Relaxed structures from a DFT study of these cases:
- N on O's site with added H near the interface of amorphous Al2O3 on bixbyite In2O3(001)
- N on O's site near the interface of amorphous Al2O3 on bixbyite In2O3(001)

They can include metastable forms and reference structures, such as a clean host or a free molecule. Learned potentials proposed many of the starting structures, and made any amorphous part.

A periodic cell (Al44In48NO137, charge +2, net moment 1 μB), relaxed in HSE06:
230
Lattice="10.1571 0 0 0 10.1571 0 0 0 26.5713" pbc="T T T"
O 6.476 4.011 0.148
O 1.972 4.513 0.265
O 3.888 9.488 0.344
In 2.696 7.786 0.935
In 7.889 2.697 1.098
In 0.1 4.962 1.067
In 7.626 7.764 1.132
In 0.227 9.845 1.057
In 5.308 0.577 1.227
In 2.725 2.795 1.226
In 5.368 5.439 1.252
O 9.325 1.248 2.079
O 1.208 6.437 2.129
O 6.327 9.1 2.116
O 4.208 4.051 2.226
O 4.018 6.798 2.315
O 1.727 9.172 2.395
O 3.679 1.345 2.529
O 8.755 4.138 2.464
O 6.807 6.351 2.511
O 9.087 8.672 2.46
O 6.513 1.738 2.61
O 1.388 3.636 2.671
In 7.835 0.13 3.295
In 2.662 5.251 3.288
In 9.987 2.679 3.647
In 0.492 7.765 3.619
In 5.53 7.769 3.637
In 4.927 2.681 3.73
In 2.677 0.157 3.955
In 7.804 5.229 4.028
O 4.019 8.729 4.74
O 8.753 1.275 4.842
O 1.357 1.7 4.797
O 6.446 3.689 4.804
O 9.121 6.811 4.782
O 6.802 9.198 4.835
O 3.665 4.142 4.893
O 1.741 6.358 4.866
O 9.209 4.037 5.239
O 6.33 6.444 5.215
O 1.267 9.11 5.18
O 4.11 1.339 5.251
In 0.169 0.498 6.165
In 2.692 2.701 6.174
In 7.776 2.699 6.175
In 5.224 4.903 6.19
In 0.165 5.594 6.177
In 2.679 7.783 6.175
In 7.769 7.781 6.16
In 5.233 9.967 6.162
O 9.207 9.123 7.146
O 6.337 1.363 7.157
O 1.273 4.06 7.172
O 4.105 6.433 7.172
O 1.724 1.288 7.533
O 6.79 4.124 7.538
O 8.742 6.369 7.534
O 3.654 9.195 7.527
O 9.111 1.735 7.587
O 1.354 6.825 7.636
O 6.429 8.754 7.589
O 4.016 3.658 7.653
In 7.776 0.169 8.31
In 2.688 5.238 8.373
In 0.461 2.74 8.673
In 5.57 2.716 8.712
In 4.904 7.765 8.676
In 9.956 7.784 8.709
In 2.67 0.171 9.047
In 7.76 5.253 9.044
O 6.427 6.814 9.833
O 6.855 1.312 9.879
O 4.033 1.705 9.938
O 9.099 3.694 9.851
O 3.67 6.334 9.935
O 1.326 8.762 9.909
O 8.7 9.213 9.886
O 1.702 4.165 9.955
O 1.169 1.41 10.213
O 6.333 4.062 10.293
O 9.199 6.45 10.304
O 4.123 9.116 10.252
In 5.345 0.458 11.107
In 2.721 7.773 11.175
In 0.044 10.077 11.162
In 2.607 2.703 11.252
In 7.749 2.75 11.257
In 0.131 4.922 11.254
In 5.242 5.594 11.261
In 7.769 7.769 11.255
O 4.103 3.971 12.233
O 6.362 9.14 12.187
O 1.254 6.579 12.307
O 2.08 9.906 12.284
O 9.118 1.404 12.357
N 2.795 0.857 12.632
O 6.264 1.785 12.578
O 8.714 4.154 12.615
O 6.763 6.39 12.608
O 9.246 8.774 12.587
O 1.326 3.759 12.715
O 4.003 6.885 12.667
In 7.728 0.096 13.395
In 2.671 5.346 13.427
In 9.975 2.803 13.882
In 5.033 2.925 13.868
In 0.327 7.613 13.933
In 5.485 7.753 13.939
In 7.824 5.329 14.142
In 2.476 0.132 14.624
O 3.736 4.286 14.84
O 8.786 7.001 14.898
O 6.929 9.008 14.871
O 4.13 9.063 15.022
O 6.706 3.599 15.095
O 1.878 6.552 15.12
O 0.783 9.25 15.089
O 8.575 1.155 15.172
O 5.654 1.339 15.209
O 0.977 1.628 15.192
O 9.312 4.203 15.298
O 6.028 6.114 15.252
Al 7.164 1.997 15.797
Al 7.938 8.127 15.972
Al 4.763 0.141 16.128
Al 9.986 0.296 16.081
Al 6.077 4.764 16.331
O 3.263 1.116 16.379
Al 3.155 4.683 16.441
O 1.567 3.91 16.453
Al 10.121 4.714 16.749
Al 1.827 2.11 16.806
Al 1.682 7.035 16.817
O 9.11 9.079 16.924
O 4.696 3.969 17.145
O 0.069 6.421 17.238
O 7.507 4.851 17.422
O 7.044 7.567 17.355
O 7.265 2.043 17.547
O 0.565 1.07 17.574
O 2.923 6.005 17.605
O 5.61 9.876 17.569
O 1.475 8.431 17.911
O 9.745 3.864 18.333
Al 7.621 6.313 18.421
Al 9.854 8.165 18.353
O 2.45 2.802 18.464
Al 7.988 3.401 18.466
Al 4.192 3.138 18.634
Al 5.858 8.264 18.587
Al 6.509 0.785 18.735
O 4.133 7.957 18.912
Al 0.75 0.708 19.316
Al 2.596 8.697 19.285
O 4.992 1.736 19.381
Al 1.09 3.593 19.387
Al 3.385 6.198 19.442
O 6.211 6.562 19.385
O 8.911 6.977 19.451
O 6.823 9.382 19.603
O 9.759 9.522 19.608
O 2.451 0.237 19.728
O 6.897 3.878 19.724
O 4.292 4.537 19.673
O 7.719 1.443 20.005
O 0.323 2.195 20.203
O 1.879 4.909 20.215
O 2.108 7.325 20.253
Al 5.969 5.307 20.613
Al 8.246 9.825 20.668
Al 3.954 0.982 20.799
Al 6.523 2.556 20.948
O 4.303 6.28 21.19
Al 8.593 6.793 21.268
Al 3.733 4.218 21.445
O 3.125 2.467 21.5
Al 9.316 2.271 21.619
Al 1.682 6.172 21.628
O 5.566 1.223 21.743
O 7.343 5.671 21.716
O 5.479 3.947 21.805
O 7.914 8.375 21.8
O 3.753 9.507 21.769
O 9.196 0.534 22.009
O 10.078 6.121 21.995
O 7.798 2.95 22.107
Al 4.013 7.728 22.201
O 0.185 3.407 22.518
O 2.519 4.676 22.658
Al 1.859 2.865 22.826
O 2.419 7.36 22.839
O 1.51 0.983 22.935
Al 6.974 4.236 23.105
Al 2.951 0.006 23.205
Al 6.963 8.31 23.35
Al 0.032 0.078 23.405
Al 9.991 4.973 23.409
Al 5.752 1.194 23.494
O 5.246 7.744 23.477
O 0.139 8.576 23.949
O 6.925 10.034 23.98
O 4.125 0.933 24.118
O 6.19 2.741 24.165
O 8.463 4.694 24.165
O 6.157 5.406 24.163
O 7.979 7.402 24.435
Al 1.782 7.708 24.534
O 1.691 3.163 24.598
O 0.899 5.883 24.55
O 2.519 9.358 24.651
O 9.518 1.069 24.77
Al 4.859 6.357 24.894
Al 2.357 4.883 25.165
Al 7.52 5.831 25.25
O 4.136 4.597 25.291
Al 7.955 0.364 25.373
O 3.164 6.817 25.442
Al 9.479 7.795 25.398
Al 0.496 2.267 25.57
Al 5.288 3.277 25.579
Al 3.244 0.485 25.75
O 6.051 6.731 26.285
O 0.908 8.086 26.32
O 8.644 9.166 26.31
O 4.237 2.015 26.427
O 1.61 1.182 26.524
O 6.966 1.177 26.511
O 8.818 6.36 26.536
O 9.608 3.235 26.551

A periodic cell (Al44In48NO137, charge +1), relaxed in HSE06:
230
Lattice="10.1571 0 0 0 10.1571 0 0 0 26.5713" pbc="T T T"
O 6.473 4.02 0.147
O 1.963 4.505 0.256
O 3.89 9.495 0.347
In 2.697 7.792 0.943
In 7.887 2.706 1.108
In 0.103 4.967 1.075
In 7.63 7.773 1.142
In 0.228 9.85 1.064
In 5.307 0.586 1.238
In 2.728 2.804 1.232
In 5.375 5.451 1.265
O 9.329 1.258 2.084
O 1.214 6.448 2.129
O 6.334 9.112 2.122
O 4.212 4.059 2.223
O 4.026 6.809 2.322
O 1.735 9.186 2.397
O 3.685 1.361 2.534
O 8.757 4.151 2.471
O 6.815 6.362 2.52
O 9.094 8.682 2.463
O 6.517 1.75 2.615
O 1.391 3.655 2.671
In 7.846 0.146 3.307
In 2.671 5.267 3.298
In 0.505 7.782 3.63
In 4.939 2.703 3.743
In 9.997 2.697 3.662
In 5.545 7.786 3.655
In 2.687 0.18 3.97
In 7.821 5.251 4.048
O 4.034 8.757 4.729
O 8.769 1.298 4.847
O 1.375 1.729 4.803
O 6.463 3.71 4.809
O 9.134 6.836 4.794
O 6.821 9.215 4.842
O 3.683 4.169 4.889
O 1.755 6.385 4.866
O 9.23 4.064 5.247
O 6.352 6.469 5.227
O 1.274 9.137 5.18
O 4.129 1.368 5.258
In 0.183 0.525 6.186
In 2.712 2.74 6.192
In 7.797 2.722 6.195
In 5.243 4.931 6.208
In 0.184 5.625 6.203
In 2.699 7.813 6.18
In 7.794 7.812 6.193
In 5.262 9.999 6.178
O 6.374 1.386 7.165
O 1.299 4.096 7.184
O 4.127 6.472 7.178
O 9.227 9.155 7.173
O 1.74 1.32 7.526
O 6.824 4.158 7.539
O 3.675 9.232 7.488
O 9.132 1.762 7.603
O 4.045 3.717 7.647
O 8.776 6.406 7.555
O 1.373 6.862 7.63
O 6.46 8.787 7.603
In 7.807 0.193 8.38
In 2.714 5.303 8.41
In 5.6 2.742 8.715
In 0.491 2.768 8.687
In 4.923 7.799 8.69
In 10.005 7.836 8.753
In 2.709 0.2 9.028
In 7.797 5.281 9.062
O 4.05 1.767 9.842
O 6.466 6.843 9.823
O 6.84 1.325 9.911
O 9.127 3.714 9.855
O 1.392 8.8 9.894
O 8.79 9.268 9.948
O 1.722 4.216 9.957
O 3.674 6.424 9.975
O 1.227 1.455 10.219
O 4.198 9.168 10.178
O 6.375 4.089 10.289
O 9.241 6.479 10.327
In 5.256 0.511 11.186
In 2.664 2.718 11.207
In 5.266 5.623 11.242
In 7.795 7.822 11.249
In 7.779 2.743 11.253
In 0.156 4.933 11.272
In 2.809 7.969 11.313
In 0.238 10.093 11.303
O 4.147 3.963 12.179
O 6.363 9.154 12.186
O 3.268 0.856 12.349
O 9.145 1.404 12.373
O 1.267 6.558 12.41
N 2.244 9.873 12.449
O 6.32 1.806 12.6
O 8.749 4.146 12.614
O 6.816 6.399 12.591
O 9.265 8.791 12.644
O 1.36 3.699 12.687
O 4.054 6.846 12.679
In 7.72 0.111 13.391
In 2.735 5.287 13.366
In 5.008 2.844 13.863
In 10.012 2.76 13.876
In 0.264 7.573 13.921
In 5.525 7.734 13.924
In 7.806 5.273 14.13
In 2.44 10.084 14.521
O 3.7 4.148 14.788
O 8.781 6.93 14.932
O 6.967 8.971 14.859
O 4.165 8.992 15.026
O 0.98 1.456 15.122
O 6.696 3.558 15.103
O 8.59 1.092 15.203
O 5.689 1.277 15.203
O 6.017 6.072 15.218
O 9.31 4.145 15.293
O 2.13 6.273 15.298
O 0.869 8.96 15.324
Al 7.182 1.963 15.798
Al 7.927 8.084 15.985
Al 4.753 0.103 16.101
Al 10.007 0.202 16.096
O 3.242 1.047 16.263
Al 6.033 4.732 16.309
Al 3.033 4.835 16.295
O 1.547 3.833 16.429
Al 1.847 2.055 16.743
Al 10.134 4.688 16.73
Al 1.672 7.07 16.837
O 9.068 9.047 16.963
O 4.613 4.036 17.104
O 0.062 6.408 17.206
O 7.465 4.841 17.414
O 6.994 7.545 17.352
O 0.577 1.034 17.55
O 7.252 2.036 17.553
O 5.572 9.871 17.577
O 2.844 5.986 17.698
O 1.442 8.418 17.993
O 9.731 3.864 18.326
Al 7.972 3.41 18.45
Al 7.582 6.296 18.419
Al 9.828 8.152 18.381
O 2.429 2.744 18.457
Al 4.15 3.171 18.578
Al 5.829 8.262 18.593
Al 6.479 0.787 18.731
O 4.113 7.953 18.948
Al 0.744 0.698 19.298
Al 2.579 8.679 19.343
O 4.973 1.768 19.367
Al 1.085 3.571 19.363
O 6.197 6.567 19.41
O 8.886 6.955 19.449
Al 3.351 6.173 19.451
O 6.802 9.382 19.601
O 9.737 9.524 19.622
O 2.438 0.229 19.749
O 6.904 3.886 19.73
O 4.283 4.526 19.675
O 7.696 1.434 20.017
O 0.301 2.182 20.19
O 1.871 4.866 20.248
O 2.098 7.302 20.305
Al 5.946 5.298 20.617
Al 8.223 9.827 20.668
Al 3.932 0.99 20.782
Al 6.5 2.556 20.938
O 4.285 6.254 21.21
Al 8.57 6.78 21.269
Al 3.706 4.208 21.439
O 3.104 2.457 21.511
Al 9.29 2.264 21.602
O 5.543 1.218 21.735
O 7.32 5.663 21.731
Al 1.668 6.148 21.657
O 5.458 3.936 21.807
O 7.896 8.367 21.8
O 3.738 9.493 21.772
O 9.173 0.531 22.017
O 10.057 6.11 22.004
O 7.775 2.942 22.108
Al 3.994 7.714 22.203
O 0.163 3.393 22.519
O 2.505 4.663 22.682
Al 1.838 2.851 22.825
O 1.496 0.971 22.938
O 2.41 7.343 22.867
Al 6.956 4.233 23.102
Al 2.941 0 23.206
Al 0.014 0.077 23.407
Al 9.971 4.958 23.415
Al 6.949 8.305 23.351
Al 5.738 1.194 23.486
O 5.233 7.738 23.48
O 0.128 8.576 23.954
O 6.911 10.032 23.983
O 4.114 0.931 24.117
O 6.177 2.736 24.168
O 8.445 4.686 24.173
O 6.143 5.399 24.173
O 7.966 7.399 24.438
O 1.675 3.149 24.598
O 0.883 5.871 24.555
Al 1.774 7.709 24.551
O 2.512 9.359 24.659
O 9.507 1.066 24.778
Al 4.845 6.356 24.899
Al 2.342 4.867 25.151
O 4.121 4.595 25.285
Al 7.506 5.826 25.257
Al 7.941 0.365 25.376
Al 9.467 7.795 25.4
O 3.156 6.822 25.459
Al 0.485 2.263 25.58
Al 5.282 3.284 25.579
Al 3.241 0.489 25.752
O 6.042 6.734 26.288
O 0.898 8.085 26.323
O 8.633 9.167 26.311
O 4.232 2.021 26.427
O 1.605 1.182 26.53
O 6.963 1.184 26.518
O 8.809 6.362 26.54
O 9.602 3.238 26.555

A periodic cell (Al44In48NO137, charge +1, net moment 2 μB), relaxed in HSE06:
230
Lattice="10.1571 0 0 0 10.1571 0 0 0 26.5713" pbc="T T T"
O 9.593 3.223 0
O 6.457 3.995 0.176
O 1.957 4.503 0.266
O 3.876 9.484 0.364
In 2.684 7.78 0.955
In 7.876 2.69 1.123
In 0.092 4.954 1.084
In 7.616 7.761 1.149
In 0.216 9.841 1.078
In 2.714 2.795 1.242
In 5.294 0.575 1.252
In 5.358 5.436 1.27
O 9.315 1.245 2.106
O 1.197 6.434 2.147
O 6.318 9.097 2.134
O 4.194 4.05 2.244
O 4.009 6.797 2.333
O 1.716 9.172 2.417
O 8.744 4.138 2.485
O 6.797 6.35 2.529
O 9.077 8.67 2.477
O 3.664 1.347 2.552
O 6.499 1.734 2.633
O 1.375 3.636 2.686
In 7.826 0.131 3.324
In 2.651 5.251 3.315
In 0.483 7.767 3.645
In 9.977 2.683 3.679
In 5.519 7.772 3.662
In 4.915 2.687 3.759
In 2.661 0.165 3.986
In 7.794 5.233 4.055
O 1.346 1.709 4.834
O 6.438 3.693 4.824
O 9.108 6.818 4.805
O 4.006 8.736 4.756
O 8.743 1.283 4.869
O 3.656 4.148 4.912
O 1.729 6.367 4.886
O 6.789 9.202 4.853
O 6.32 6.45 5.234
O 1.25 9.121 5.206
O 4.094 1.346 5.275
O 9.203 4.046 5.261
In 0.152 0.508 6.212
In 2.683 2.714 6.213
In 7.772 2.71 6.215
In 5.216 4.912 6.226
In 0.154 5.603 6.212
In 2.669 7.794 6.206
In 7.755 7.793 6.195
In 5.223 9.977 6.191
O 6.329 1.375 7.172
O 1.267 4.07 7.198
O 4.093 6.45 7.195
O 9.181 9.136 7.177
O 3.638 9.216 7.542
O 1.709 1.3 7.578
O 9.107 1.744 7.633
O 6.788 4.135 7.554
O 8.732 6.38 7.556
O 6.41 8.766 7.61
O 4.016 3.676 7.672
O 1.335 6.843 7.657
In 7.739 0.189 8.37
In 2.68 5.257 8.41
In 0.481 2.742 8.734
In 4.875 7.802 8.721
In 9.939 7.798 8.748
In 5.562 2.716 8.754
In 2.675 0.19 9.092
In 7.76 5.261 9.074
O 6.412 6.833 9.837
O 6.785 1.304 9.926
O 4.004 1.746 9.938
O 9.103 3.695 9.867
O 1.32 8.781 9.923
O 8.696 9.232 9.912
O 1.696 4.179 9.976
O 3.65 6.379 9.952
O 1.226 1.418 10.315
O 6.352 4.081 10.291
O 9.19 6.466 10.333
O 4.097 9.159 10.287
In 0.009 10.103 11.219
In 5.198 0.537 11.29
In 2.659 2.728 11.317
In 7.748 2.748 11.266
In 0.124 4.918 11.289
In 5.249 5.606 11.278
In 2.732 7.782 11.254
In 7.712 7.803 11.27
O 4.121 4.049 12.179
O 6.29 9.154 12.219
O 9.117 1.413 12.37
O 1.224 6.503 12.413
N 1.774 9.411 12.421
O 6.379 1.822 12.619
O 8.725 4.158 12.625
O 6.778 6.392 12.614
O 9.119 8.789 12.608
O 1.333 3.716 12.72
O 4.02 6.857 12.689
O 3.558 1.314 12.835
In 7.648 0.146 13.426
In 2.727 5.289 13.42
In 4.903 2.738 13.842
In 0.267 7.687 13.843
In 9.968 2.788 13.884
In 5.487 7.753 13.941
In 7.803 5.295 14.151
In 2.554 0.208 14.364
O 3.742 4.167 14.815
O 8.845 6.948 14.903
O 6.965 8.96 14.872
O 4.133 9.079 14.957
O 1.029 1.576 15.107
O 6.682 3.577 15.088
O 0.935 9.179 15.075
O 8.627 1.148 15.181
O 5.758 1.251 15.207
O 9.298 4.162 15.323
O 6.043 6.127 15.268
O 2.211 6.296 15.349
Al 7.208 2.009 15.792
Al 10.072 0.26 16.023
Al 7.974 8.087 15.959
Al 4.765 0.122 16.096
O 3.297 1.135 16.26
Al 6.036 4.734 16.297
Al 3.08 4.84 16.319
O 1.568 3.88 16.462
Al 1.881 2.103 16.747
Al 10.143 4.701 16.744
Al 1.736 7.018 16.896
O 9.179 9.048 16.864
O 4.638 4.041 17.129
O 0.094 6.421 17.222
O 7.474 4.852 17.416
O 7.082 7.594 17.375
O 0.615 1.054 17.519
O 7.273 2.045 17.553
O 5.569 9.87 17.579
O 2.893 5.963 17.752
O 1.485 8.426 17.957
O 9.742 3.883 18.342
Al 9.856 8.155 18.335
Al 7.982 3.424 18.45
Al 7.608 6.305 18.419
O 2.445 2.758 18.477
Al 4.168 3.178 18.594
Al 5.857 8.273 18.588
Al 6.491 0.795 18.725
O 4.141 7.964 18.96
Al 0.762 0.71 19.267
Al 2.597 8.684 19.333
O 4.99 1.771 19.378
Al 1.099 3.582 19.377
O 6.208 6.562 19.394
O 8.913 6.964 19.447
Al 3.414 6.194 19.481
O 6.82 9.392 19.597
O 9.75 9.532 19.576
O 2.451 0.231 19.744
O 6.917 3.885 19.739
O 4.304 4.525 19.703
O 7.712 1.437 20.023
O 0.313 2.179 20.182
O 1.887 4.853 20.289
O 2.117 7.303 20.296
Al 5.965 5.295 20.618
Al 8.246 9.828 20.654
Al 3.942 0.99 20.787
Al 6.512 2.552 20.944
O 4.311 6.271 21.217
Al 8.588 6.784 21.262
O 3.114 2.451 21.528
Al 3.715 4.2 21.456
Al 9.298 2.261 21.593
O 5.551 1.217 21.744
O 7.335 5.669 21.731
Al 1.679 6.15 21.655
O 5.474 3.938 21.821
O 7.912 8.371 21.796
O 3.743 9.499 21.781
O 9.194 0.525 22.007
O 10.07 6.114 22.007
O 7.785 2.935 22.119
Al 4.005 7.723 22.214
O 0.172 3.394 22.513
O 2.529 4.659 22.714
Al 1.843 2.852 22.837
O 2.417 7.343 22.866
O 1.5 0.974 22.957
Al 6.96 4.226 23.109
Al 2.946 0.005 23.214
Al 6.96 8.305 23.346
Al 0.017 0.076 23.41
Al 9.977 4.959 23.413
Al 5.742 1.191 23.493
O 5.243 7.74 23.49
O 0.134 8.576 23.964
O 6.917 10.029 23.986
O 4.12 0.928 24.133
O 6.181 2.731 24.183
O 8.451 4.686 24.176
O 6.148 5.396 24.179
O 7.972 7.402 24.441
Al 1.778 7.703 24.549
O 1.665 3.148 24.611
O 0.884 5.873 24.56
O 2.519 9.351 24.663
O 9.501 1.061 24.782
Al 4.849 6.35 24.906
Al 2.344 4.865 25.157
O 4.126 4.588 25.311
Al 7.514 5.831 25.253
Al 7.939 0.357 25.385
Al 9.472 7.792 25.409
O 3.157 6.814 25.46
Al 0.477 2.256 25.587
Al 5.278 3.268 25.595
Al 3.235 0.478 25.763
O 6.044 6.723 26.299
O 0.899 8.082 26.334
O 8.633 9.161 26.324
O 4.223 2.008 26.444
O 1.596 1.173 26.541
O 6.955 1.166 26.532
O 8.807 6.357 26.546

A periodic cell (Al44In48NO137, net moment 1 μB), relaxed in HSE06:
230
Lattice="10.1571 0 0 0 10.1571 0 0 0 26.5713" pbc="T T T"
O 6.442 3.998 0.172
O 1.943 4.493 0.258
O 3.87 9.491 0.361
In 2.677 7.783 0.956
In 7.867 2.693 1.125
In 0.085 4.954 1.09
In 0.21 9.843 1.08
In 2.71 2.795 1.246
In 7.613 7.763 1.153
In 5.289 0.578 1.253
In 5.356 5.441 1.276
O 9.31 1.247 2.102
O 1.195 6.437 2.14
O 6.314 9.1 2.134
O 4.191 4.051 2.242
O 4.007 6.8 2.33
O 1.715 9.176 2.415
O 8.738 4.138 2.485
O 6.798 6.351 2.53
O 9.076 8.671 2.478
O 3.663 1.349 2.553
O 6.496 1.736 2.632
O 1.369 3.641 2.683
In 7.825 0.132 3.331
In 2.653 5.252 3.319
In 9.978 2.68 3.687
In 0.485 7.766 3.652
In 5.523 7.772 3.672
In 4.916 2.689 3.768
In 2.666 0.163 3.996
In 7.795 5.232 4.066
O 1.352 1.708 4.83
O 6.444 3.689 4.829
O 9.111 6.815 4.804
O 4.008 8.735 4.752
O 8.748 1.281 4.869
O 3.662 4.147 4.911
O 1.734 6.369 4.874
O 6.793 9.197 4.855
O 6.324 6.447 5.235
O 1.256 9.119 5.207
O 4.104 1.344 5.276
O 9.208 4.042 5.26
In 0.16 0.506 6.224
In 2.691 2.715 6.226
In 7.78 2.704 6.233
In 5.224 4.91 6.243
In 0.163 5.594 6.221
In 2.679 7.787 6.215
In 7.76 7.789 6.212
In 5.236 9.978 6.208
O 6.346 1.371 7.182
O 1.275 4.058 7.204
O 4.105 6.451 7.199
O 9.183 9.133 7.176
O 3.656 9.215 7.529
O 1.723 1.296 7.568
O 9.122 1.737 7.638
O 6.802 4.135 7.557
O 8.738 6.374 7.553
O 1.341 6.816 7.628
O 6.421 8.764 7.621
O 4.03 3.679 7.673
In 7.761 0.178 8.406
In 2.687 5.26 8.432
In 4.876 7.808 8.747
In 9.961 7.798 8.749
In 0.502 2.724 8.756
In 5.576 2.716 8.774
In 2.686 0.18 9.087
In 7.775 5.258 9.091
O 6.424 6.834 9.836
O 1.347 8.775 9.814
O 6.798 1.301 9.936
O 4.023 1.744 9.923
O 9.118 3.68 9.868
O 8.733 9.226 9.944
O 1.712 4.16 9.983
O 3.638 6.407 9.961
O 1.256 1.401 10.32
O 6.372 4.079 10.299
O 9.205 6.449 10.324
O 4.114 9.172 10.29
In 5.203 0.544 11.32
In 2.683 2.696 11.333
In 7.782 2.725 11.279
In 0.14 4.895 11.301
In 5.254 5.62 11.275
In 2.697 7.845 11.284
In 7.744 7.798 11.281
In 0.128 10.027 11.282
O 4.137 4.051 12.163
O 6.312 9.149 12.219
O 9.162 1.38 12.372
O 1.219 6.456 12.385
O 6.424 1.821 12.638
O 8.754 4.13 12.635
O 6.807 6.378 12.602
N 1.759 9.334 12.565
O 1.355 3.666 12.739
O 4.04 6.867 12.676
O 9.136 8.755 12.659
O 3.633 1.321 12.826
In 7.686 0.131 13.425
In 2.744 5.28 13.377
In 4.916 2.735 13.848
In 9.996 2.733 13.905
In 0.343 7.676 13.858
In 5.512 7.75 13.927
In 7.841 5.291 14.148
In 2.564 0.072 14.314
O 3.799 4.234 14.809
O 8.87 6.95 14.902
O 6.981 8.958 14.872
O 4.167 9.037 15.007
O 1.037 1.418 15.096
O 6.703 3.569 15.092
O 8.657 1.115 15.205
O 5.777 1.251 15.219
O 6.084 6.136 15.246
O 9.33 4.15 15.326
O 2.117 6.27 15.254
O 1.066 8.887 15.413
Al 7.236 1.996 15.792
Al 7.971 8.069 15.96
Al 4.772 0.128 16.098
Al 10.112 0.173 16.087
O 3.314 1.134 16.254
Al 6.01 4.737 16.26
Al 3.04 4.908 16.283
O 1.584 3.856 16.428
Al 1.895 2.075 16.727
Al 0.034 4.756 16.718
Al 1.668 7.261 16.691
O 9.124 9.049 16.924
O 4.615 4.082 17.122
O 0.103 6.485 17.202
O 7.444 4.873 17.399
O 7.039 7.598 17.368
O 0.621 1.057 17.535
O 7.291 2.055 17.561
O 2.848 6.105 17.64
O 5.564 9.894 17.598
O 1.457 8.485 18.018
O 9.747 3.924 18.315
Al 7.983 3.469 18.415
Al 7.576 6.317 18.409
Al 9.855 8.131 18.359
O 2.441 2.76 18.468
Al 4.158 3.195 18.566
Al 5.843 8.294 18.59
Al 6.502 0.811 18.727
O 4.132 7.986 18.982
Al 0.752 0.699 19.274
Al 1.086 3.581 19.347
O 5 1.809 19.386
Al 3.349 6.21 19.402
O 6.202 6.591 19.413
O 8.891 6.95 19.449
Al 2.589 8.705 19.353
O 6.812 9.405 19.606
O 9.736 9.528 19.608
O 6.925 3.902 19.729
O 4.281 4.559 19.661
O 2.449 0.254 19.768
O 7.71 1.441 20.05
O 0.293 2.187 20.164
O 1.873 4.874 20.243
O 2.102 7.317 20.304
Al 5.938 5.309 20.604
Al 8.235 9.828 20.662
Al 3.926 1.013 20.782
Al 6.482 2.566 20.925
O 4.277 6.258 21.217
Al 8.563 6.78 21.256
Al 3.685 4.24 21.419
O 3.094 2.477 21.512
Al 9.254 2.262 21.558
Al 1.663 6.16 21.641
O 5.527 1.229 21.743
O 7.306 5.673 21.738
O 5.443 3.946 21.794
O 7.896 8.369 21.801
O 3.736 9.499 21.783
O 9.177 0.533 22.017
O 10.052 6.116 21.999
O 7.752 2.943 22.114
Al 3.985 7.718 22.199
O 0.14 3.389 22.493
O 2.483 4.674 22.681
Al 1.817 2.86 22.81
O 2.4 7.35 22.868
O 1.495 0.977 22.952
Al 6.942 4.241 23.093
Al 2.939 0.004 23.213
Al 6.941 8.307 23.344
Al 0.008 0.087 23.408
Al 9.967 4.956 23.4
Al 5.73 1.2 23.487
O 5.224 7.737 23.485
O 0.12 8.585 23.965
O 6.902 10.033 23.985
O 4.112 0.929 24.134
O 6.163 2.74 24.178
O 8.439 4.694 24.167
O 6.133 5.396 24.182
O 7.955 7.408 24.444
Al 1.764 7.71 24.548
O 1.64 3.161 24.589
O 0.866 5.878 24.558
O 2.505 9.358 24.665
O 9.492 1.065 24.786
Al 4.833 6.355 24.901
Al 2.321 4.867 25.151
Al 7.502 5.833 25.249
O 4.103 4.591 25.288
Al 7.929 0.36 25.382
Al 9.459 7.796 25.406
O 3.142 6.82 25.465
Al 0.468 2.264 25.583
Al 5.262 3.279 25.586
Al 3.228 0.484 25.76
O 6.029 6.725 26.297
O 0.886 8.088 26.334
O 8.621 9.164 26.323
O 4.215 2.015 26.441
O 1.59 1.183 26.535
O 6.948 1.17 26.531
O 8.796 6.359 26.544
O 9.58 3.229 26.568
